Relaxed crystal structures

Li3RuO4 (P2/c), relaxed in PBE:
{"group": "P2/c", "cell": {"a": 5.154, "b": 5.92, "c": 5.149, "beta": 110.67}, "sites": [["Li", "2e", 0, 0.1027, 0.25], ["Li", "2e", 0, 0.6348, 0.25], ["Li", "2f", 0.5, 0.8791, 0.25], ["Ru", "2f", 0.5, 0.3556, 0.25], ["O", "4g", 0.2556, 0.1376, 0.0214], ["O", "4g", 0.2786, 0.3916, 0.4922]]}

Li2NiMnO4 (P2/c), relaxed in PBE:
{"group": "P2/c", "cell": {"a": 5.056, "b": 5.872, "c": 5.004, "beta": 109.36}, "sites": [["Li", "2e", 0, 0.1193, 0.25], ["Li", "2e", 0, 0.631, 0.25], ["Ni", "2f", 0.5, 0.8757, 0.25], ["Mn", "2f", 0.5, 0.3716, 0.25], ["O", "4g", 0.2702, 0.1427, 0.0209], ["O", "4g", 0.2796, 0.3894, 0.4998]]}

Li2FeCrO4 (P2/c), relaxed in PBE:
{"group": "P2/c", "cell": {"a": 5.163, "b": 5.839, "c": 5.055, "beta": 109.1}, "sites": [["Li", "2e", 0, 0.1193, 0.25], ["Li", "2e", 0, 0.6235, 0.25], ["Fe", "2f", 0.5, 0.8658, 0.25], ["Cr", "2f", 0.5, 0.3658, 0.25], ["O", "4g", 0.2647, 0.1294, 0.0128], ["O", "4g", 0.2749, 0.3881, 0.5003]]}

Li2FeCrO4 (Imma), relaxed in PBE:
{"group": "Imma", "cell": {"a": 5.943, "b": 5.862, "c": 8.254}, "sites": [["Li", "4a", 0, 0, 0], ["Li", "4c", 0.25, 0.25, 0.25], ["Cr", "4b", 0, 0, 0.5], ["Fe", "4d", 0.25, 0.25, 0.75], ["O", "8h", 0, 0.9913, 0.259], ["O", "8i", 0.2697, 0.25, 0.9984]]}

Li2FeCrO4 (P2/c), relaxed in PBE:
{"group": "P2/c", "cell": {"a": 5.109, "b": 5.74, "c": 5.13, "beta": 111.85}, "sites": [["Fe", "2e", 0, 0.1252, 0.25], ["Li", "2e", 0, 0.6246, 0.25], ["Li", "2f", 0.5, 0.8711, 0.25], ["Cr", "2f", 0.5, 0.3676, 0.25], ["O", "4g", 0.2451, 0.129, 0.0143], ["O", "4g", 0.2695, 0.3821, 0.4886]]}

Li3MnO4 (Pmn21), relaxed in PBE:
{"group": "Pmn2_1", "cell": {"a": 6.316, "b": 5.434, "c": 4.996}, "sites": [["Li", "4b", 0.2478, 0.3289, 0.987], ["Li", "2a", 0.5, 0.8407, 0.9863], ["Mn", "2a", 0, 0.8274, -0.0061], ["O", "4b", 0.2224, 0.6796, 0.885], ["O", "2a", 0, 0.1256, 0.8874], ["O", "2a", 0.5, 0.177, 0.8351]]}

Li3FeO4 (Pmn21), relaxed in PBE:
{"group": "Pmn2_1", "cell": {"a": 6.18, "b": 5.642, "c": 4.918}, "sites": [["Li", "4b", 0.2478, 0.3292, 0.987], ["Li", "2a", 0.5, 0.8306, 0.9896], ["Fe", "2a", 0, 0.8319, 0.9945], ["O", "4b", 0.2169, 0.6643, 0.8873], ["O", "2a", 0, 0.1291, 0.9049], ["O", "2a", 0.5, 0.1518, 0.8415]]}

Li5Co2Cr3O10 (P-1), relaxed in PBE:
{"group": "P-1", "cell": {"a": 4.961, "b": 7.632, "c": 5.078, "alpha": 108.8, "beta": 80.63, "gamma": 108.95}, "sites": [["Cr", "1a", 0, 0, 0], ["Cr", "2i", 0.6022, 0.203, 0], ["Co", "2i", 0.2011, 0.4015, 0], ["Li", "1h", 0.5, 0.5, 0.5], ["Li", "2i", 0.3019, 0.1016, 0.5056], ["Li", "2i", 0.9114, 0.3029, 0.5041], ["O", "2i", 0.6477, 0.0466, 0.2316], ["O", "2i", 0.2504, 0.2498, 0.226], ["O", "2i", 0.044, 0.8409, 0.2263], ["O", "2i", 0.8577, 0.4478, 0.2178], ["O", "2i", 0.4527, 0.6392, 0.2181]]}

Li5Al2Cr3O10 (P-1), relaxed in PBE:
{"group": "P-1", "cell": {"a": 4.946, "b": 7.647, "c": 5.103, "alpha": 108.71, "beta": 80.63, "gamma": 108.84}, "sites": [["Cr", "1a", 0, 0, 0], ["Cr", "2i", 0.6007, 0.2004, -0.0012], ["Al", "2i", 0.2012, 0.402, -0.0005], ["Li", "1h", 0.5, 0.5, 0.5], ["Li", "2i", 0.2992, 0.1027, 0.5007], ["Li", "2i", 0.899, 0.3026, 0.5001], ["O", "2i", 0.6464, 0.0467, 0.2309], ["O", "2i", 0.2479, 0.2522, 0.222], ["O", "2i", 0.039, 0.837, 0.2238], ["O", "2i", 0.8605, 0.4485, 0.2158], ["O", "2i", 0.4545, 0.6372, 0.2172]]}

Li5Fe2Cr3O10 (C2/m), relaxed in PBE:
{"group": "C2/m", "cell": {"a": 5.079, "b": 14.495, "c": 5.098, "beta": 110.16}, "sites": [["Cr", "2a", 0, 0, 0], ["Cr", "4h", 0, 0.1031, 0.5], ["Fe", "4h", 0, 0.3064, 0.5], ["Li", "2d", 0, 0.5, 0.5], ["Li", "4g", 0, 0.2045, 0], ["Li", "4g", 0, 0.4005, 0], ["O", "4i", 0.7772, 0, 0.2575], ["O", "8j", 0.2329, 0.0968, 0.2552], ["O", "8j", 0.7567, 0.1978, 0.266]]}

Li2FeCrO4 (C2/c), relaxed in PBE:
{"group": "C2/c", "cell": {"a": 10.345, "b": 5.837, "c": 5.059, "beta": 109.25}, "sites": [["Li", "8f", 0.2498, 0.1224, 0.2554], ["Fe", "4e", 0, 0.8653, 0.25], ["Cr", "4e", 0, 0.3661, 0.25], ["O", "8f", 0.8833, 0.1292, 0.0122], ["O", "8f", 0.8869, 0.3877, 0.4993]]}
